Relaxed structures from a DFT study of Er on Ga's site in GaAlAs2 (P-4m2)

They can include metastable forms and reference structures, such as a clean host or a free molecule. Learned potentials proposed many of the starting structures, and made any amorphous part.

A periodic cell (Al12As24ErGa11), relaxed in r2SCAN:
48
Lattice="-4.0142 -8.0284 -5.6691 4.0142 -8.0284 5.6691 -8.0284 4.0142 5.6691" pbc="T T T"
Er -4.013 -8.013 -5.629
Al -1.975 -10.072 -2.789
Al -6.05 -5.981 -2.789
As -1.99 -8.014 -1.456
As -2.005 -12.082 -1.413
As -6.009 -8.027 -1.434
As -6.009 -3.984 -1.386
As -1.986 -3.965 -1.39
Ga -3.986 -8.015 -0.031
Ga -7.993 -4.003 0.028
Ga -3.994 -4.008 0.014
As -3.989 -10.016 1.375
As -0.025 -10.023 1.375
As -8.029 -6.032 1.421
As -4.014 -6.025 1.412
As -0.025 -6.034 1.384
As -8.032 -1.988 1.43
As -4.009 -2.002 1.427
As 0.01 -13.846 1.58
As 0.004 -2.189 1.571
Al 1.967 -10.061 2.781
Al -5.985 -10.02 2.78
Al -2.01 -10.04 2.824
Al -6.019 -6.024 2.828
Al -2.013 -6.024 2.828
Al -6.017 -2.004 2.832
Al -2.035 -2.049 2.887
Al -9.998 -1.945 2.885
As -5.856 -12.044 4.117
As 1.851 -8.04 4.108
As -6.033 -8.039 4.226
As -2.047 -8.036 4.228
As -6.021 -4.016 4.234
As -6.008 0.004 4.236
As -2.044 -4.049 4.279
Ga -8.036 -8.004 5.65
Ga -0.045 -8.049 5.639
Ga -8.028 -4.009 5.649
Ga -4.036 -8.029 5.654
Ga -4.039 -4.039 5.692
Ga -0.008 -4.019 5.661
Ga -8.01 -0.021 5.661
Ga -4.002 -0.005 5.661
As -4.023 -6.047 7.099
As 0.025 -6.047 7.052
As -4.017 -2.012 7.084
Al -1.97 -6.045 8.457
Al -6.055 -1.996 8.451

A periodic cell (Al12As24ErGa11, charge -2), relaxed in r2SCAN:
48
Lattice="-4.0142 -8.0284 -5.6691 4.0142 -8.0284 5.6691 -8.0284 4.0142 5.6691" pbc="T T T"
Al -1.996 -10.062 -2.775
Al -6.024 -6.02 -2.806
Al -1.976 -5.962 -2.77
As -1.982 -12.09 -1.422
As -5.998 -8.025 -1.417
As -2.01 -8.011 -1.448
As -5.984 -3.991 -1.419
As -1.939 -3.952 -1.394
Ga -3.987 -8.001 0.007
Ga -0.034 -8.028 -0.008
Ga -7.975 -3.995 0.013
Ga -3.965 -4.005 0.001
Ga -7.969 -8.034 0.056
As -0.046 -10.035 1.347
As -3.996 -10.019 1.363
As -8.051 -6.002 1.429
As -4.033 -6.007 1.412
As -0.055 -6.032 1.359
As -8.039 -2.008 1.437
As -4.019 -2.029 1.441
As 0.007 -2.091 1.548
As 0.022 -13.946 1.557
Al 1.943 -10.065 2.768
Al -5.984 -9.998 2.778
Al -2.012 -10.016 2.822
Al -2.026 -6.053 2.832
Al -6.036 -6.036 2.834
Al 1.938 -6.006 2.771
Al -6.026 -1.989 2.851
Al -2.013 -2.012 2.875
As -5.827 -12.035 4.091
As 1.758 -8.041 4.064
As -6.01 -8.038 4.234
As -6.049 -4.018 4.234
As -2.044 -4.046 4.242
As -2.042 -8.04 4.256
As -5.966 0.008 4.259
Ga -7.999 -8.054 5.686
Ga -0.049 -8.065 5.701
Ga -4.014 -8.027 5.701
Ga -4.044 -4.045 5.672
Ga 0.002 -4.023 5.655
Ga -7.95 0.022 5.707
As -4.028 -6.018 7.107
As 0.02 -6.04 7.055
As -4.034 -2.045 7.095
Al -1.967 -6.06 8.472
Er -4.053 -4 11.242

A periodic cell (Al12As24ErGa11, charge -1, atomic moments summing to 0.4 μB), relaxed in r2SCAN:
48
Lattice="-4.0142 -8.0284 -5.6691 4.0142 -8.0284 5.6691 -8.0284 4.0142 5.6691" pbc="T T T"
Al -1.984 -10.068 -2.78
Al -6.037 -6.001 -2.799
Al -1.974 -5.96 -2.775
As -2 -8.013 -1.452
As -1.993 -12.086 -1.415
As -6.003 -8.025 -1.428
As -6.003 -3.988 -1.403
As -1.964 -3.958 -1.391
Ga -7.993 -8.035 0.02
Ga -3.987 -8.007 -0.013
Ga -0.016 -8.024 -0.015
Ga -7.992 -3.998 0.02
Ga -3.986 -4.006 0.005
As -3.993 -10.018 1.368
As -0.033 -10.024 1.362
As -8.042 -6.017 1.423
As -4.022 -6.014 1.409
As -0.035 -6.035 1.373
As -8.039 -1.996 1.432
As -4.015 -2.018 1.432
As 0.017 -13.878 1.574
As 0.007 -2.158 1.566
Al 1.959 -10.06 2.776
Al -5.985 -10.014 2.78
Al -2.01 -10.028 2.822
Al -6.026 -6.03 2.827
Al -2.017 -6.038 2.828
Al 1.962 -6.01 2.778
Al -6.022 -1.998 2.838
Al -2.023 -2.029 2.879
As -5.853 -12.04 4.11
As 1.817 -8.039 4.09
As -6.02 -8.039 4.226
As -2.038 -8.038 4.24
As -6.037 -4.019 4.233
As -5.987 0.006 4.244
As -2.047 -4.046 4.26
Ga -0.039 -8.057 5.669
Ga -8.016 -8.021 5.666
Ga -4.023 -8.029 5.672
Er 3.993 -8.014 5.664
Ga -4.046 -4.045 5.683
Ga -0.008 -4.021 5.659
Ga -7.982 -0.007 5.68
As -4.025 -6.037 7.101
As 0.021 -6.043 7.053
As -4.023 -2.03 7.087
Al -1.97 -6.049 8.464

A periodic cell (Al24As48ErGa23), relaxed in r2SCAN:
96
Lattice="8.0284 0 -11.3381 4.0142 12.0426 -5.6691 8.0284 4.0142 11.3381" pbc="T T T"
Al 10.032 6.017 -14.163
Al 10.019 9.999 -14.131
As 10.039 12.043 -12.766
As 14.035 12.038 -12.774
As 10.025 8.003 -12.73
Ga 8.024 4.085 -11.331
Ga 12.049 8.027 -11.328
Ga 12.038 12.045 -11.337
As 12.044 6.021 -9.906
As 8.024 6.062 -9.9
As 8.051 10.029 -9.946
As 12.05 10.038 -9.915
As 16.035 14.025 -9.949
As 8.031 2.2 -9.783
Al 6.004 2.047 -8.459
Al 10.058 2.049 -8.457
Al 6.02 6.034 -8.495
Al 10.038 6.032 -8.496
Al 6.059 10.024 -8.54
Al 14.058 10.042 -8.504
Al 10.04 10.05 -8.511
As 6.214 12.046 -7.207
As 6.011 4.047 -7.064
As 10.062 4.045 -7.054
As 6.023 8.041 -7.086
As 10.025 8.049 -7.103
As 14.048 8.036 -7.094
As 10.095 12.049 -7.085
As 14.075 12.05 -7.09
Ga 4.02 0.001 -5.674
Ga 8.033 4.023 -5.661
Ga 4.017 7.959 -5.664
Ga 8.029 8.034 -5.668
Ga 12.029 8.057 -5.692
Ga 8.105 12.044 -5.663
Ga 12.082 12.05 -5.659
Ga 16.072 12.04 -5.663
Ga 12.058 4.035 -5.64
As 4.038 2.02 -4.277
As 12.024 6.069 -4.266
As 8.028 2.011 -4.249
As 4.01 5.984 -4.231
As 8.022 6.03 -4.241
As 8.032 10.035 -4.24
As 12.048 10.041 -4.244
As 16.058 10.034 -4.241
As 12.046 14.055 -4.24
As 16.061 14.05 -4.245
As 4.018 9.843 -4.116
Al 2.046 2.026 -2.871
Al 14.018 6.053 -2.869
Al 6.024 2.01 -2.835
Al 10.034 2.008 -2.839
Al 6.021 6.02 -2.823
Al 10.03 6.032 -2.833
Al 6.044 9.993 -2.792
Al 10.041 10.035 -2.832
Al 14.05 10.041 -2.83
Al 14.053 14.052 -2.831
As 13.849 4.016 -1.557
As 2.001 4.009 -1.417
As 6 4.011 -1.418
As 9.979 4.018 -1.425
As 6.053 8.004 -1.378
As 10.039 8.031 -1.414
As 14.049 8.034 -1.416
As 10.035 12.046 -1.425
As 14.044 12.047 -1.419
Ga 4.001 4.015 0.008
Ga 7.995 4.016 0.006
Ga 11.966 4.015 -0.002
Er 16.048 4.016 0.002
Ga 8.05 8.014 0.034
Ga 12.043 8.031 0.006
Ga 8.014 12.029 -0.026
Ga 12.038 12.041 0.002
Ga 16.052 12.045 -0.001
As 4.016 2.01 1.431
As 8.034 6.009 1.444
As 12.047 6.022 1.426
As 8.033 10.04 1.423
As 12.045 10.037 1.428
As 12.046 14.051 1.425
Al 6.025 2.015 2.841
Al 6.022 6.021 2.845
Al 10.044 6.02 2.845
Al 10.036 10.039 2.837
Al 10.002 14.028 2.791
As 10.032 8.032 4.248
As 10.043 12.046 4.248
As 6.025 4.018 4.261
As 10.04 4.014 4.253
Ga 8.034 4.018 5.675
Ga 8.025 8.03 5.669
Ga 12.039 8.032 5.667
As 8.031 6.025 7.098

A periodic cell (Al12As24ErGa11, charge -1, net moment 1 μB), relaxed in HSE06:
48
Lattice="-4.0142 -8.0284 -5.6691 4.0142 -8.0284 5.6691 -8.0284 4.0142 5.6691" pbc="T T T"
Al -1.98 -10.066 -2.782
Al -6.031 -6.002 -2.798
Al -1.974 -5.966 -2.776
As -1.996 -12.084 -1.419
As -6.009 -8.026 -1.425
As -1.999 -8.016 -1.446
As -5.997 -3.989 -1.404
As -1.97 -3.964 -1.396
Ga -7.999 -8.033 0.021
Ga -3.991 -8.007 -0.013
Ga -0.016 -8.028 -0.008
Ga -7.982 -3.995 0.018
Ga -3.985 -4.007 0.009
As -3.991 -10.02 1.366
As -0.033 -10.025 1.37
As -8.036 -6.014 1.422
As -4.019 -6.016 1.413
As -0.038 -6.034 1.372
As -8.033 -1.999 1.436
As -4.012 -2.012 1.429
As 0.019 -13.856 1.58
As 0.009 -2.18 1.578
Al 1.961 -10.062 2.774
Al -5.981 -10.01 2.776
Al -2.012 -10.029 2.824
Al -6.025 -6.027 2.829
Al -2.016 -6.035 2.83
Al 1.956 -6.007 2.774
Al -6.016 -2 2.841
Al -2.022 -2.029 2.88
As -5.824 -12.041 4.092
As 1.791 -8.038 4.07
As -6.024 -8.036 4.227
As -2.047 -8.037 4.239
As -6.037 -4.018 4.237
As -5.994 0.002 4.246
As -2.043 -4.045 4.262
Ga -0.048 -8.052 5.665
Ga -8.022 -8.009 5.666
Ga -4.028 -8.033 5.674
Er 3.99 -8.019 5.669
Ga -4.042 -4.038 5.681
Ga -0.004 -4.026 5.66
Ga -7.991 -0.012 5.68
As -4.023 -6.033 7.094
As 0.025 -6.045 7.059
As -4.024 -2.026 7.088
Al -1.969 -6.054 8.462

A periodic cell (Al12As24ErGa11, charge -2), relaxed in DD-RSH-CAM:
48
Lattice="-4.0142 -8.0284 -5.6691 4.0142 -8.0284 5.6691 -8.0284 4.0142 5.6691" pbc="T T T"
Al -1.989 -10.064 -2.772
Al -6.026 -6.017 -2.797
Al -1.974 -5.967 -2.765
As -2.008 -8.015 -1.451
As -1.985 -12.092 -1.427
As -6.004 -8.025 -1.421
As -5.989 -3.988 -1.419
As -1.948 -3.955 -1.402
Ga -7.98 -8.031 0.048
Ga -3.99 -8.001 0
Ga -0.034 -8.029 -0.004
Ga -7.976 -3.994 0.018
Ga -3.97 -4.005 0.004
As -3.992 -10.018 1.366
As -0.044 -10.033 1.359
As -8.042 -6.004 1.435
As -4.027 -6.01 1.417
As -0.054 -6.03 1.366
As -8.034 -2.006 1.445
As -4.014 -2.023 1.443
As 0.022 -13.921 1.579
As 0.008 -2.118 1.574
Al 1.947 -10.067 2.768
Al -5.981 -9.993 2.774
Al -2.013 -10.017 2.825
Al -6.029 -6.033 2.837
Al -2.023 -6.049 2.834
Al 1.939 -6.003 2.767
Al -6.02 -1.992 2.851
Al -2.014 -2.015 2.883
As 1.741 -8.039 4.039
As -5.794 -12.035 4.061
As -6.018 -8.035 4.228
As -2.049 -8.038 4.247
As -6.049 -4.018 4.232
As -2.044 -4.048 4.247
As -5.976 0.004 4.25
Ga -0.054 -8.062 5.69
Ga -8.007 -8.044 5.686
Ga -4.021 -8.03 5.696
Ga -4.048 -4.042 5.676
Ga 0.002 -4.027 5.658
Ga -7.962 0.018 5.704
As -4.025 -6.023 7.107
As 0.025 -6.045 7.06
As -4.03 -2.037 7.095
Al -1.965 -6.066 8.467
Er -4.044 -4.004 11.239

A periodic cell (Al12As24ErGa11, charge -1, net moment 1 μB), relaxed in DD-RSH-CAM:
48
Lattice="-4.0142 -8.0284 -5.6691 4.0142 -8.0284 5.6691 -8.0284 4.0142 5.6691" pbc="T T T"
Al -1.979 -10.067 -2.778
Al -6.035 -6 -2.794
Al -1.97 -5.965 -2.773
As -2 -8.015 -1.453
As -1.995 -12.086 -1.421
As -6.006 -8.026 -1.431
As -6.004 -3.987 -1.407
As -1.969 -3.961 -1.398
Ga -7.998 -8.031 0.018
Ga -3.99 -8.008 -0.013
Ga -0.016 -8.026 -0.011
Ga -7.987 -3.997 0.022
Ga -3.988 -4.005 0.006
As -3.99 -10.021 1.373
As -0.033 -10.026 1.371
As -8.035 -6.016 1.43
As -4.02 -6.015 1.416
As -0.038 -6.034 1.379
As -8.033 -1.996 1.439
As -4.011 -2.014 1.437
As 0.019 -13.859 1.591
As 0.008 -2.18 1.587
Al 1.96 -10.063 2.774
Al -5.984 -10.009 2.775
Al -2.011 -10.029 2.824
Al -6.023 -6.026 2.83
Al -2.018 -6.036 2.831
Al 1.958 -6.005 2.772
Al -6.018 -2.001 2.841
Al -2.024 -2.031 2.884
As -5.821 -12.04 4.082
As 1.793 -8.037 4.062
As -6.026 -8.036 4.222
As -2.044 -8.037 4.234
As -6.036 -4.018 4.231
As -5.994 0.002 4.24
As -2.047 -4.048 4.259
Ga -0.045 -8.054 5.665
Ga -8.022 -8.014 5.665
Ga -4.027 -8.031 5.671
Er 3.995 -8.018 5.664
Ga -4.045 -4.041 5.683
Ga -0.007 -4.025 5.657
Ga -7.99 -0.009 5.68
As -4.022 -6.036 7.102
As 0.026 -6.044 7.059
As -4.024 -2.024 7.089
Al -1.967 -6.056 8.461

A periodic cell (Al12As24ErGa11), relaxed in HSE06:
48
Lattice="-4.0142 -8.0284 -5.6691 4.0142 -8.0284 5.6691 -8.0284 4.0142 5.6691" pbc="T T T"
Er -4.013 -8.02 -5.636
Al -1.974 -10.073 -2.788
Al -6.045 -5.981 -2.788
Al -1.971 -5.963 -2.782
As -1.992 -8.017 -1.452
As -2.003 -12.081 -1.413
As -6.017 -8.028 -1.433
As -6.005 -3.984 -1.392
As -1.986 -3.968 -1.393
Ga -0.008 -12.013 -0.013
Ga -8.019 -8.036 0
Ga -3.993 -8.009 -0.032
Ga -7.987 -4.002 0.021
Ga -3.995 -4.007 0.014
As -3.99 -10.015 1.368
As -0.025 -10.023 1.381
As -8.028 -6.027 1.42
As -4.014 -6.022 1.413
As -0.025 -6.032 1.384
As -8.031 -1.996 1.433
As -4.01 -1.999 1.423
As 0.012 -13.841 1.582
As 0.004 -2.2 1.58
Al 1.97 -10.059 2.781
Al -5.981 -10.017 2.778
Al -2.014 -10.037 2.821
Al -6.019 -6.026 2.828
Al -2.013 -6.026 2.828
Al -6.015 -2.005 2.835
Al -2.037 -2.049 2.885
As -5.84 -12.044 4.103
As 1.836 -8.037 4.097
As -6.032 -8.039 4.23
As -2.05 -8.036 4.229
As -6.024 -4.019 4.235
As -6.009 0.003 4.24
As -2.039 -4.049 4.274
Ga -0.049 -8.04 5.639
Ga -4.036 -8.034 5.661
Ga -8.03 -4.011 5.655
Ga -4.035 -4.036 5.687
Ga -0.007 -4.021 5.662
Ga -8.014 -0.023 5.664
As -4.021 -6.042 7.094
As 0.026 -6.045 7.058
As -4.014 -2.016 7.087
Al -6.057 -1.993 8.449
Al -1.97 -6.049 8.456

A periodic cell (Al12As24ErGa11, charge -2), relaxed in HSE06:
48
Lattice="-4.0142 -8.0284 -5.6691 4.0142 -8.0284 5.6691 -8.0284 4.0142 5.6691" pbc="T T T"
Al -1.993 -10.06 -2.779
Al -6.02 -6.02 -2.805
Al -1.981 -5.972 -2.773
As -1.987 -12.087 -1.428
As -6.008 -8.025 -1.418
As -2.006 -8.015 -1.442
As -5.985 -3.991 -1.418
As -1.952 -3.96 -1.406
Ga -7.982 -8.037 0.05
Ga -3.994 -7.999 0
Ga -0.031 -8.03 0
Ga -7.975 -3.997 0.014
Ga -3.969 -4.005 0.005
As -3.994 -10.014 1.359
As -0.042 -10.033 1.358
As -8.043 -6.006 1.427
As -4.027 -6.011 1.414
As -0.052 -6.03 1.36
As -8.034 -2.012 1.442
As -4.015 -2.02 1.435
As 0.02 -13.929 1.559
As 0.008 -2.108 1.556
Al 1.949 -10.061 2.771
Al -5.978 -9.997 2.778
Al -2.014 -10.016 2.823
Al -6.031 -6.035 2.835
Al -2.022 -6.05 2.832
Al 1.938 -6.007 2.77
Al -6.018 -1.992 2.851
Al -2.01 -2.011 2.874
As -5.814 -12.035 4.083
As 1.755 -8.04 4.059
As -6.015 -8.036 4.234
As -6.046 -4.019 4.239
As -2.04 -4.043 4.246
As -2.049 -8.038 4.254
As -5.979 0.005 4.255
Ga -0.052 -8.057 5.693
Ga -8.007 -8.039 5.686
Ga -4.019 -8.035 5.7
Ga -4.04 -4.041 5.678
Ga 0.003 -4.025 5.66
Ga -7.967 0.018 5.703
As -4.025 -6.023 7.101
As 0.022 -6.044 7.059
As -4.03 -2.04 7.098
Al -1.966 -6.06 8.471
Er -4.049 -4.005 11.253

A periodic cell (Al12As24ErGa11, charge -1, atomic moments summing to 0.3 μB), relaxed in HSE06:
48
Lattice="-4.0142 -8.0284 -5.6691 4.0142 -8.0284 5.6691 -8.0284 4.0142 5.6691" pbc="T T T"
Al -1.983 -10.065 -2.784
Al -6.029 -6.003 -2.8
Al -1.976 -5.968 -2.779
As -1.996 -12.083 -1.42
As -6.011 -8.026 -1.427
As -1.999 -8.015 -1.446
As -6 -3.99 -1.406
As -1.972 -3.965 -1.398
Ga -7.999 -8.037 0.023
Ga -3.993 -8.005 -0.015
Ga -0.015 -8.029 -0.007
Ga -7.985 -3.999 0.018
Ga -3.988 -4.005 0.007
As -3.992 -10.018 1.366
As -0.031 -10.027 1.371
As -8.036 -6.016 1.423
As -4.019 -6.015 1.413
As -0.036 -6.033 1.372
As -8.032 -2.002 1.437
As -4.012 -2.009 1.428
As 0.019 -13.87 1.57
As 0.009 -2.167 1.569
Al 1.962 -10.06 2.777
Al -5.982 -10.012 2.779
Al -2.012 -10.029 2.823
Al -6.024 -6.027 2.83
Al -2.016 -6.036 2.829
Al 1.956 -6.009 2.776
Al -6.016 -2 2.841
Al -2.019 -2.027 2.875
As -5.836 -12.04 4.102
As 1.804 -8.038 4.079
As -6.024 -8.037 4.228
As -2.045 -8.037 4.239
As -6.035 -4.018 4.238
As -5.994 0.003 4.248
As -2.043 -4.044 4.258
Ga -8.023 -8.012 5.667
Ga -4.026 -8.035 5.674
Ga -0.044 -8.047 5.665
Er 3.991 -8.019 5.668
Ga -4.039 -4.04 5.683
Ga -0.006 -4.023 5.658
Ga -7.993 -0.008 5.681
As -4.022 -6.035 7.096
As 0.023 -6.042 7.06
As -4.023 -2.029 7.091
Al -1.969 -6.052 8.466

A periodic cell (Al12As24ErGa11), relaxed in DD-RSH-CAM:
48
Lattice="-4.0142 -8.0284 -5.6691 4.0142 -8.0284 5.6691 -8.0284 4.0142 5.6691" pbc="T T T"
Er -4.017 -8.019 -5.642
Al -1.974 -10.07 -2.78
Al -6.041 -5.985 -2.785
Al -1.97 -5.973 -2.776
As -1.997 -12.084 -1.413
As -6.023 -8.031 -1.437
As -1.996 -8.021 -1.439
As -6.018 -3.985 -1.402
As -1.993 -3.967 -1.407
Ga -0.001 -12.035 -0.001
Ga -4.01 -8.02 -0.011
Ga -8.018 -4.004 0.002
Ga -4.008 -4.013 0.004
As -3.99 -10.02 1.391
As -0.022 -10.033 1.389
As -8.035 -6.018 1.427
As -4.016 -6.023 1.425
As -0.023 -6.022 1.389
As -8.038 -2.002 1.434
As -4.008 -2.008 1.43
As 0.015 -13.871 1.586
As 0.012 -2.173 1.576
Al -5.99 -10.016 2.779
Al -2.007 -10.033 2.828
Al -6.023 -6.023 2.83
Al -2.01 -6.03 2.827
Al -6.021 -2.008 2.828
Al -2.031 -2.046 2.878
As -5.876 -12.048 4.094
As 1.858 -8.036 4.09
As -6.028 -8.039 4.222
As -2.032 -8.034 4.233
As -6.019 -4.015 4.228
As -6.022 0.003 4.224
As -2.025 -4.046 4.259
Ga -4.026 -8.034 5.664
Ga -0.016 -8.042 5.651
Ga -8.023 -4.013 5.668
Ga -4.017 -4.02 5.671
Ga -0.002 -4.021 5.671
Ga -8.027 -0.004 5.665
Ga -4.019 0.007 5.664
As -4.017 -6.035 7.088
As 0.032 -6.047 7.069
As -4.014 -2.003 7.083
Al -1.975 -6.051 8.448
Al -6.051 -6.044 8.444
Al -6.053 -1.991 8.447

A periodic cell (Al12As24ErGa11, charge -2), relaxed in DD-RSH-CAM:
48
Lattice="-4.0142 -8.0284 -5.6691 4.0142 -8.0284 5.6691 -8.0284 4.0142 5.6691" pbc="T T T"
Al -1.996 -10.056 -2.768
Al -6.007 -6.016 -2.794
Al -1.981 -5.981 -2.767
As -1.992 -12.086 -1.426
As -6.01 -8.027 -1.425
As -2.004 -8.016 -1.435
As -6.019 -3.99 -1.414
As -1.985 -3.964 -1.408
Ga -8.014 -8.028 0.016
Ga -4.005 -8.016 0.007
Ga -0.009 -8.027 0.003
Ga -8.022 -4.007 0.013
Ga -4.009 -4.011 0.007
As -3.988 -10.019 1.387
As -0.029 -10.037 1.366
As -8.048 -6.016 1.436
As -4.024 -6.016 1.423
As -0.041 -6.025 1.373
As -8.04 -2.008 1.437
As -4.006 -2.014 1.432
As 0.025 -13.939 1.559
As 0.012 -2.11 1.555
Al 1.964 -10.067 2.776
Al -5.985 -9.997 2.787
Al -2 -10.018 2.836
Al -2.016 -6.051 2.839
Al -6.029 -6.032 2.839
Al 1.954 -6.002 2.777
Al -6.018 -1.998 2.838
Al -2.004 -2.015 2.876
As 1.807 -8.039 4.049
As -5.847 -12.042 4.071
As -6.017 -8.035 4.231
As -6.032 -4.014 4.228
As -2.029 -4.044 4.242
As -6.009 -0.001 4.238
As -2.021 -8.038 4.251
Ga -8.02 -8.039 5.678
Ga -4.011 -8.026 5.681
Ga -0.003 -8.036 5.678
Ga -4.024 -4.023 5.674
Ga 0.001 -4.019 5.671
Ga -8.013 0.011 5.685
As -4.019 -6.018 7.096
As 0.033 -6.038 7.074
As -4.024 -2.02 7.091
Al -1.97 -6.065 8.465
Er -4.037 -4.009 11.267

A periodic cell (Al12As24ErGa11, charge -1, atomic moments summing to 0.3 μB), relaxed in DD-RSH-CAM:
48
Lattice="-4.0142 -8.0284 -5.6691 4.0142 -8.0284 5.6691 -8.0284 4.0142 5.6691" pbc="T T T"
Al -1.982 -10.065 -2.775
Al -6.021 -6.004 -2.792
Al -1.977 -5.979 -2.772
As -1.996 -12.086 -1.417
As -6.016 -8.03 -1.431
As -2.002 -8.022 -1.439
As -6.02 -3.99 -1.409
As -1.991 -3.966 -1.412
Ga -8.025 -8.022 0.004
Ga -4.008 -8.017 0.001
Ga -0.007 -8.03 0.003
Ga -8.025 -4 0.002
Ga -4.01 -4.007 0.002
Ga 0 -4.011 0.006
As -3.988 -10.021 1.391
As -0.024 -10.035 1.38
As -8.039 -6.011 1.429
As -4.018 -6.013 1.424
As -0.029 -6.025 1.379
As -8.038 -2.007 1.441
As -4.003 -2.01 1.433
As 0.021 -13.896 1.573
As 0.016 -2.149 1.567
Al -5.987 -10.01 2.785
Al -2.001 -10.026 2.834
Al -6.025 -6.027 2.832
Al -2.009 -6.041 2.832
Al -6.016 -2.002 2.834
Al -2.011 -2.028 2.874
As -5.872 -12.047 4.087
As 1.839 -8.034 4.066
As -6.021 -8.036 4.225
As -2.025 -8.035 4.243
As -6.031 -4.015 4.229
As -2.031 -4.045 4.248
As -6.02 0.001 4.235
Ga -8.024 -8.026 5.672
Ga -4.019 -8.036 5.673
Ga -0.002 -8.041 5.66
Er 3.993 -8.021 5.663
Ga -4.023 -4.024 5.67
Ga -0.006 -4.021 5.671
As -4.016 -6.029 7.091
As 0.034 -6.044 7.071
As -4.017 -2.013 7.084
Al -6.055 -6.045 8.444
Al -6.06 -1.988 8.443
Al -1.972 -6.058 8.459
